Relaxed structures: amorphous Y37La36Hf27 oxide

A learned potential made each cell by melting and quenching, and DFT then relaxed it at 0 K.

A cell of the glass, with its volume free (Hf10La14O62Y14), relaxed in r2SCAN+rVV10:
100
Lattice="11.4273 0 0 0 11.4273 0 0 0 11.4273" pbc="T T T"
La 0.661 0.636 0.139
Y 2.366 8.779 0.289
O 10.134 10.611 0.252
O 7.135 2.608 0.481
O 4.987 0.336 0.633
Y 4.296 5.961 0.621
O 9.995 2.191 0.65
Y 7.727 6.78 0.764
Hf 11.068 6.857 0.845
O 8.811 4.748 1.13
Y 5.626 9.779 1.366
O 4.141 8.07 1.64
O 2.084 10.6 1.611
O 0.237 5.156 1.721
O 4.75 2.727 1.949
O 6.225 5.619 1.877
O 7.535 11.182 2.029
O 0.914 7.91 2.063
Y 3.484 0.778 2.238
O 9.581 7.297 2.155
O 7.09 8.35 2.222
Y 10.768 3.3 2.375
Y 7.155 3.814 2.387
O 1.153 1.8 2.468
O 3.64 5.447 2.601
La 9.077 9.573 2.607
Y 1.674 6.044 3.241
O 4.759 10.679 3.373
La 5.17 7.264 3.563
Y 4.073 3.735 3.846
O 8.974 4.132 3.804
La 1.651 9.522 3.76
La 6.735 0.689 4.037
Y 9.318 6.275 4.136
O 3.426 1.569 4.326
O 6.206 3.269 4.323
O 8.996 1.271 4.383
O 2.015 4.05 4.355
O 2.749 7.617 4.401
Hf 1.448 1.9 4.623
O 11.184 3.048 4.593
O 10.922 9.075 4.606
O 7.191 6.52 4.742
O 11.421 6.227 4.82
O 8.215 10.018 4.757
O 0.792 0.042 5.082
O 4.301 5.637 5.421
Hf 9.397 2.907 5.498
Y 10.035 11.032 5.579
O 5.063 8.425 5.783
Y 6.307 4.867 5.936
Y 0.915 4.566 6.179
O 9.366 7.173 6.191
La 4.412 10.697 6.218
O 6.411 0.452 6.276
Hf 11.246 7.844 6.346
Hf 3.437 7.313 6.398
La 7.346 8.458 6.371
O 1.542 2.332 6.625
O 2.439 9.257 6.589
O 7.923 3.635 6.683
O 1.544 6.655 6.818
O 10.013 1.473 6.953
O 10.372 4.16 6.964
O 10.729 9.736 7.301
O 6.68 6.274 7.643
O 5.228 3.742 7.772
La 1.228 11.152 7.758
O 3.411 0.536 7.922
La 6.995 1.945 7.962
La 8.999 5.864 8.343
O 3.908 6.494 8.323
O 10.937 7.246 8.299
O 5.454 9.866 8.271
Hf 10.769 2.771 8.486
O 1.209 4.168 8.471
La 3.008 2.765 8.622
O 8.004 8.378 8.646
Hf 5.561 5.317 9.035
La 1.501 6.326 9.248
O 0.602 1.478 9.303
O 8.987 2.003 9.468
O 7.419 4.517 9.723
Hf 6.199 8.66 9.658
La 10.045 9.019 9.719
O 5.799 1.326 9.787
O 10.282 4.317 9.774
Y 4.09 11.162 9.901
O 1.887 10.45 10.053
O 4.559 4.204 10.536
O 5.989 6.795 10.555
O 3.152 1.732 10.838
O 0.421 8.049 10.808
O 4.523 9.232 10.784
Hf 8.813 3.578 10.922
O 9.475 6.996 10.862
O 7.266 9.611 11.014
O 2.384 6.501 11.334
La 8.145 0.433 11.364
Hf 5.073 2.369 11.398

A cell of the glass, with its volume free (Hf10La14O62Y14), relaxed in r2SCAN+rVV10:
100
Lattice="11.2959 0 0 0 11.2959 0 0 0 11.2959" pbc="T T T"
Y 9.337 1.958 0.098
Hf 0.731 4.064 0.075
Hf 3.352 5.878 0.171
La 7.074 8.237 0.296
Y 1.803 0.472 0.794
La 6.024 0.917 0.832
O 1.912 9.513 0.946
O 1.368 5.792 1.011
O 7.592 3.145 1.19
O 10.415 3.713 1.215
O 4.516 4.515 1.175
O 1.397 2.599 1.476
O 3.645 7.325 1.535
O 3.763 0.47 1.655
Y 8.794 5.104 1.668
Y 4.081 9.54 1.828
O 7.591 10.337 1.768
La 10.166 10.085 1.91
O 8.86 7.326 2.119
O 9.479 1.272 2.282
Y 1.64 7.233 2.742
O 6.108 8.122 2.69
O 0.611 0.307 2.822
La 3.356 3.042 2.78
Y 5.048 6.088 2.866
Hf 11.06 2.355 2.952
O 5.528 2.175 3.17
O 3.06 5.429 3.339
O 7.165 5.417 3.254
O 0.315 8.961 3.395
Y 7.665 2.544 3.558
O 9.534 3.744 3.57
O 2.922 8.921 3.682
Hf 7.168 10.211 3.714
Hf 7.783 7.324 3.761
O 5.2 10.506 3.945
O 8.991 9.266 4.046
O 1.117 3.583 4.087
Hf 1.623 10.419 4.266
O 2.519 1.029 4.478
O 7.865 0.531 4.554
O 0.658 6.554 4.688
O 10.922 1.763 5.086
O 5.062 6.45 5.077
O 8.982 6.56 5.124
O 6.854 8.714 5.244
La 10.518 4.8 5.32
Y 10.514 8.174 5.301
Y 4.531 8.761 5.337
La 4.952 1.203 5.354
O 3.491 3.199 5.638
La 2.785 5.543 5.572
Hf 1.598 2.323 5.682
O 6.963 2.787 5.732
O 0.284 10.099 5.833
Y 9.628 0.181 5.989
O 2.868 10.231 5.996
La 6.832 5.003 6.376
O 3.037 7.677 6.615
O 0.834 4.234 7.098
O 9.348 8.59 7.241
O 9.129 4.881 7.324
Hf 7.301 8.909 7.274
Hf 1.769 9.124 7.277
O 7.889 10.895 7.359
O 1.923 1.696 7.517
O 5.313 9.324 7.514
O 4.981 1.029 7.701
O 6.9 6.917 7.732
O 0.625 7.291 7.746
O 10.047 1.234 7.908
O 3.327 5.262 7.919
O 5.932 3.969 8.306
La 7.165 1.737 8.365
Y 10.247 3.414 8.452
La 4.559 7.247 8.52
La 3.757 2.91 8.594
Hf 1.453 5.674 8.592
O 0.454 9.982 8.666
O 2.926 9.241 8.906
Y 0.784 0.79 9.046
La 9.22 6.769 8.994
Y 4.422 10.776 9.245
O 7.611 8.763 9.415
La 9.39 10.293 9.394
O 8.506 3.24 9.717
O 11.131 5.171 9.745
O 2.385 6.914 9.941
O 2.706 0.668 10.049
O 5.444 1.987 10.24
O 0.037 2.533 10.188
O 2.484 4.26 10.296
O 7.94 0.551 10.439
Y 1.113 8.7 10.399
La 6.43 4.319 10.625
O 5.143 6.459 10.625
O 10.235 8.426 10.67
O 8.024 6.018 11.052
O 10.942 0.023 11.15
O 5.251 9.929 11.195

A cell of the glass, with its volume free (Hf11La14O64Y14), relaxed in r2SCAN+rVV10:
103
Lattice="11.4154 0 0 0 11.4154 0 0 0 11.4154" pbc="T T T"
O 1.712 6.573 0.217
O 1.177 9.558 0.285
O 3.612 11.109 0.378
O 0.613 1.256 0.465
Hf 2.598 4.816 0.546
La 11.051 7.63 0.517
O 3.522 3.02 1.125
O 8.704 3.034 1.106
Y 5.654 3.505 1.283
La 7.976 9.386 1.394
O 7.485 0.314 1.476
Hf 8.433 5.076 1.5
O 4.455 5.651 1.729
Y 5.203 0.099 1.899
O 7.236 6.792 1.937
O 5.738 9.332 2.027
O 1.475 4.288 2.089
La 3.096 8.063 2.086
La 0.585 11.124 2.204
O 9.932 6.092 2.457
O 10.718 8.9 2.656
O 5.447 2.158 2.925
Y 8.709 1.841 2.973
O 7.063 4.354 3.002
Hf 5.788 6.064 3.31
O 2.332 9.948 3.293
Y 3.122 3.177 3.39
O 1.915 1.375 3.542
O 10.374 3.183 3.542
Y 0.151 5.068 3.62
O 1.572 6.953 3.644
O 10.148 0.365 3.66
O 4.376 7.446 3.995
O 7.94 9.754 4.033
O 4.74 10.961 3.989
La 9.116 7.603 4.133
Y 5.842 9.174 4.414
O 4.722 4.791 4.523
Y 0.729 8.899 4.506
O 6.896 7.1 4.686
Hf 2.997 0.074 4.769
Y 0.096 1.922 4.943
Y 6.277 3.028 4.915
O 1.848 4.246 4.88
O 7.856 1.4 4.983
O 4.087 1.907 5.185
Y 2.888 6.166 5.305
O 1.062 10.97 5.281
O 10.569 6.233 5.424
Hf 9.036 10.935 5.371
O 10.17 9.183 5.63
O 7.825 4.581 5.913
O 1.963 8.158 6.175
O 10.413 0.655 6.397
O 10.628 3.396 6.488
O 5.483 8.933 6.615
O 1.726 1.975 6.699
Hf 9.514 5.057 6.698
O 3.303 10.773 6.686
La 6.253 6.326 6.834
Hf 3.641 2.724 6.967
O 5.5 3.63 6.971
O 7.991 10.854 7.156
O 3.95 6.761 7.373
Hf 3.567 8.808 7.378
Y 0.987 0.034 7.472
O 8.799 6.802 7.627
La 11.32 7.868 7.617
O 2.87 4.312 7.806
La 9.208 1.818 7.94
Y 0.792 3.609 8.021
La 5.747 11.25 8.015
O 0.625 5.788 8.092
O 10.833 10.139 8.507
O 4.194 1.743 8.59
O 9.355 4.287 8.717
O 2.137 8.336 8.904
O 7.103 1.715 8.978
O 0.045 1.766 8.973
O 6.703 5.879 9.033
O 4.399 9.712 9.033
Y 2.571 6.105 9.124
La 8.678 9.349 9.135
La 5.829 3.659 9.305
O 1.927 11.217 9.517
Hf 8.738 6.071 9.671
O 10.254 7.476 9.684
O 7 10.638 10.2
O 9.399 1.197 10.377
O 1.554 3.918 10.431
Y 11.232 11.171 10.41
O 4.136 5.052 10.452
Hf 2.89 9.648 10.471
La 2.885 1.634 10.689
O 7.862 7.716 10.709
Hf 7.496 0.97 10.916
La 10.738 3.101 11.175
La 5.749 6.86 11.166
O 5.711 1.911 11.262
O 9.748 5.384 11.334
O 3.871 8.132 11.325
O 9.711 9.847 11.313
O 7.02 4.806 11.408

A cell of the glass, with its volume free (Hf10La13O62Y15), relaxed in r2SCAN+rVV10:
100
Lattice="11.4486 0 0 0 11.4486 0 0 0 11.4486" pbc="T T T"
O 2.199 3.685 0.12
Hf 9.06 4.973 0.115
O 10.537 3.563 0.244
O 0.7 0.363 0.253
O 4.639 5.912 0.397
Y 2.659 10.63 0.424
O 4.02 1.099 0.589
O 3.753 8.64 0.881
O 1.275 6.682 1.044
Y 5.748 7.629 0.965
Y 4.213 3.898 1.187
O 7.578 4.284 1.28
Y 10.792 7.693 1.448
Hf 10.838 10.836 1.42
O 9.223 0.662 1.54
O 0.856 9.394 1.519
La 0.734 4.544 1.668
Y 7.594 2.233 1.887
O 9.913 5.694 2.052
O 6.51 11.298 2.134
O 5.579 2.609 2.383
Hf 4.699 0.79 2.542
O 3.18 10.835 2.539
O 9.675 9.351 2.573
O 2.957 4.976 2.684
O 6.948 7.511 2.899
La 2.442 8.107 2.881
O 0.065 0.102 3.145
Y 8.021 5.452 3.131
O 3.06 2.155 3.195
Y 7.679 9.785 3.305
O 8.558 3.297 3.705
O 0.23 7.509 3.675
O 4.491 8.277 4.114
Y 2.034 0.417 4.176
O 0.791 3.681 4.215
Hf 2.751 3.842 4.282
La 10.041 1.535 4.353
O 4.699 0.372 4.565
O 8.732 11.129 4.566
O 6.245 5.274 4.661
La 11.05 9.575 4.686
O 1.938 9.697 4.72
Hf 5.985 7.272 4.857
La 11.33 5.726 5.193
O 8.911 6.234 5.279
O 3.17 5.448 5.512
O 7.215 8.791 5.46
O 0.296 0.785 5.609
Y 4.017 9.876 5.575
O 5.97 2.826 5.765
O 3.457 2.909 6.044
La 8.192 3.892 6.044
Hf 4.86 1.322 6.443
Hf 4.993 4.565 6.361
O 2.968 0.338 6.555
O 5.202 6.806 6.63
Y 7.953 10.969 6.631
O 8.652 1.593 6.746
O 9.822 9.577 6.666
O 10.495 4.235 6.83
O 5.718 10.834 6.796
O 0.765 6.7 6.992
Y 8.618 7.725 6.95
La 1.221 2.168 7.117
Y 2.983 6.793 7.502
O 3.404 9.041 7.462
O 6.662 4.554 7.592
O 3.949 4.756 8.132
O 5.746 1.583 8.326
O 0.622 0.462 8.627
Y 2.561 10.796 8.559
O 7.288 7.401 8.697
O 9.908 7.766 8.702
La 5.611 9.173 8.744
La 11.105 5.589 8.788
O 8.049 10.124 8.783
La 7.956 2.339 8.958
La 10.587 10.153 8.959
O 3.012 1.892 9.097
O 0.797 3.435 9.056
O 1.935 5.852 9.443
O 4.387 7.345 9.442
Hf 2.738 3.911 9.635
La 5.917 5.542 9.595
O 8.689 4.412 9.673
O 9.543 0.883 9.924
O 4.29 10.905 9.912
O 1.746 9.349 10.039
Hf 4.778 1.475 10.147
Hf 8.529 7.911 10.255
Y 11.401 1.914 10.447
O 4.657 3.526 10.456
O 6.756 1.636 10.941
Y 2.641 7.416 10.857
O 10.093 6.639 10.985
O 6.824 8.992 11.037
O 9.752 9.464 11.243
La 7.832 11.06 11.227
O 7.523 6.511 11.335

A cell of the glass, with its volume free (Hf10La14O62Y14), relaxed in r2SCAN+rVV10:
100
Lattice="11.536 0 0 0 11.536 0 0 0 11.536" pbc="T T T"
O 1.978 6.705 0.147
La 0.66 4.5 0.405
O 6.11 1.75 0.455
O 4.661 4.953 0.589
O 4.453 7.977 0.77
Y 10.06 10.272 0.952
Y 3.814 0.644 1.06
O 7.603 6.603 1.105
O 0.983 9.614 1.232
O 5.592 10.784 1.194
O 8.508 0.286 1.424
O 1.533 0.836 1.48
Hf 3.471 6.387 1.58
O 9.762 8.215 1.61
La 6.759 4.587 1.956
O 11.096 3.415 2.148
La 0.495 7.514 2.091
Hf 6.689 0.842 2.232
O 1.893 5.123 2.35
O 4.799 1.748 2.772
La 4.891 9.092 2.908
Hf 1.393 10.805 2.868
O 10.79 10.869 2.913
O 7.726 2.477 2.996
O 4.844 5.861 3.048
O 2.769 7.697 2.951
O 3.368 10.906 3.05
La 10.015 1.547 3.306
O 10.67 6.144 3.328
La 3.69 3.714 3.425
Y 8.725 7.265 3.353
O 6.351 11.14 3.803
Hf 0.013 4.445 3.883
O 7.677 5.413 3.904
O 6.826 8.27 3.925
O 0.826 9.09 4.157
O 1.716 3.263 4.422
O 0.882 0.298 4.637
O 10.051 3.43 4.736
O 5.478 3.836 4.783
O 9.424 8.73 4.866
Hf 10.72 10.197 4.934
O 9.206 11.532 4.977
La 4.713 0.729 5.139
Y 7.798 3.502 5.127
La 5.832 6.415 5.214
Y 2.123 7.514 5.243
Y 7.529 9.951 5.339
O 0.969 5.516 5.44
O 4.186 8.216 5.432
O 6.614 1.968 6.242
Hf 1.914 3.912 6.367
O 3.617 5.197 6.442
O 5.849 10.885 6.498
Hf 1.245 0.547 6.616
O 0.511 2.438 6.694
O 3.335 2.377 6.682
O 6.753 8.046 6.789
O 11.423 10.649 6.804
O 7.152 4.797 6.857
O 3.016 11.169 6.884
Y 5.24 3.642 7.077
O 1.939 7.535 7.387
La 4.573 9.251 7.585
O 8.265 10.276 7.696
Y 7.088 0.701 8.007
O 9.903 8.205 8.066
O 1.491 4.539 8.345
Hf 7.926 8.376 8.314
Y 3.133 6.024 8.439
Y 11.134 3.053 8.545
O 10.183 4.97 8.501
La 11.509 6.859 8.646
O 1.021 0.834 8.831
O 5.569 2.3 8.799
O 8.97 2.492 8.759
Y 8.117 4.601 8.816
La 3.603 0.938 8.891
La 10.46 10.4 8.954
O 5.024 5.046 9.102
O 5.367 11.147 9.218
O 3.773 7.833 9.497
O 6.338 8.749 9.503
O 8.03 6.702 9.688
O 0.442 8.878 9.879
O 8.079 0.273 9.986
La 5.684 6.819 10.613
O 11.508 2.693 10.708
Y 5.219 3.322 10.691
O 8.823 9.188 10.784
Y 6.678 10.464 10.82
O 2.693 11.092 10.811
O 7.396 4.02 10.935
Y 2.323 8.87 10.907
O 10.85 0.112 11.04
Hf 1.1 0.97 10.979
O 3.107 2.207 10.989
La 8.798 2.001 11.091
O 10.693 6.192 11.323
Hf 9.043 7.254 11.436

A cell of the glass, with its volume free (Hf11La14O64Y14), relaxed in r2SCAN+rVV10:
103
Lattice="11.4437 0 0 0 11.4437 0 0 0 11.4437" pbc="T T T"
Hf 10.063 4.85 0.144
La 0.238 7.958 0.145
O 11.433 10.532 0.071
O 4.425 3.483 0.469
O 8.652 0.167 0.596
Y 0.472 1.442 0.703
La 2.477 4.828 0.699
O 9.222 8.643 0.658
O 5.901 0.949 0.946
O 10.236 2.976 0.942
La 4.242 8.187 0.88
O 2.6 0.148 1.019
O 8.445 5.359 1.115
O 2.152 7.093 1.215
La 7.979 2.425 1.444
Hf 9.905 10.329 1.419
O 11.309 5.589 1.536
O 1.869 2.708 1.742
O 6.356 9.46 1.671
Y 3.984 1.771 1.877
O 5.549 6.35 1.87
O 10.976 0.476 2.406
La 7.483 7.58 2.462
O 0.095 8.835 2.631
O 2.821 4.958 2.938
O 3.394 8.628 3.089
La 2.007 10.514 3.089
Y 6.418 11.024 3.16
La 9.913 4.954 3.425
Y 1.789 6.952 3.374
O 9.113 10.146 3.373
O 4.363 0.304 3.533
O 7.944 1.196 3.459
O 7.836 4.016 3.483
O 4.97 2.887 3.726
Y 1.397 3.249 3.822
Y 4.872 5.258 3.85
Hf 9.869 0.63 4.114
O 9.262 7.131 4.147
O 2.017 1.157 4.402
Hf 10.436 8.803 4.403
O 10.637 2.541 4.535
O 0.553 5.19 4.469
O 6.295 6.966 4.507
O 6.533 9.843 4.924
O 11.354 10.786 4.855
O 3.332 6.513 5.027
Hf 3.925 1.694 5.053
Y 7.167 2.756 5.066
O 2.726 10.057 5.334
O 0.51 7.912 5.362
La 4.52 8.592 5.364
O 2.844 3.441 5.499
O 8.935 0.954 5.89
O 5.866 4.591 5.879
O 5.709 1.272 6.07
Y 1.877 5.409 6.2
La 7.797 6.395 6.233
Hf 1.441 11.282 6.172
O 9.699 9.174 6.323
O 8.566 3.78 6.573
Hf 10.188 2.474 6.694
O 3.119 0.959 6.887
La 7.659 10.391 6.863
O 0.341 1.294 7.137
O 0.083 4.007 7.319
Hf 11.28 8.351 7.362
O 7.241 8.122 7.645
O 5.162 10.14 7.553
Hf 5.067 4.837 7.652
O 9.789 6.753 7.716
O 0.937 10.084 7.697
O 0.974 6.705 7.825
O 4.364 6.913 7.753
Hf 4.974 0.653 7.888
O 3.059 4.627 8.044
O 9.366 1.707 8.368
La 1.925 2.564 8.398
O 5.417 2.963 8.358
O 6.739 5.341 8.631
Hf 10.936 5.39 8.712
Y 7.827 3.198 8.761
Y 5.476 8.359 8.93
O 6.473 0.677 9.237
Y 2.659 6.561 9.234
O 10.728 8.867 9.239
La 10.485 11.246 9.225
O 8.286 10.109 9.343
O 3.674 1.118 9.427
Y 8.718 7.957 9.545
O 9.636 4.167 9.635
O 0.856 1.258 10.014
O 1.037 5.037 10.079
O 2.224 8.432 10.279
La 2.495 10.699 10.28
O 10.251 6.518 10.412
Y 5.329 2.099 10.531
O 4.77 9.83 10.533
O 6.771 7.78 10.647
O 4.18 6.264 10.714
O 7.162 3.247 10.84
Y 6.881 10.521 11.069
La 6.28 5.458 11.222
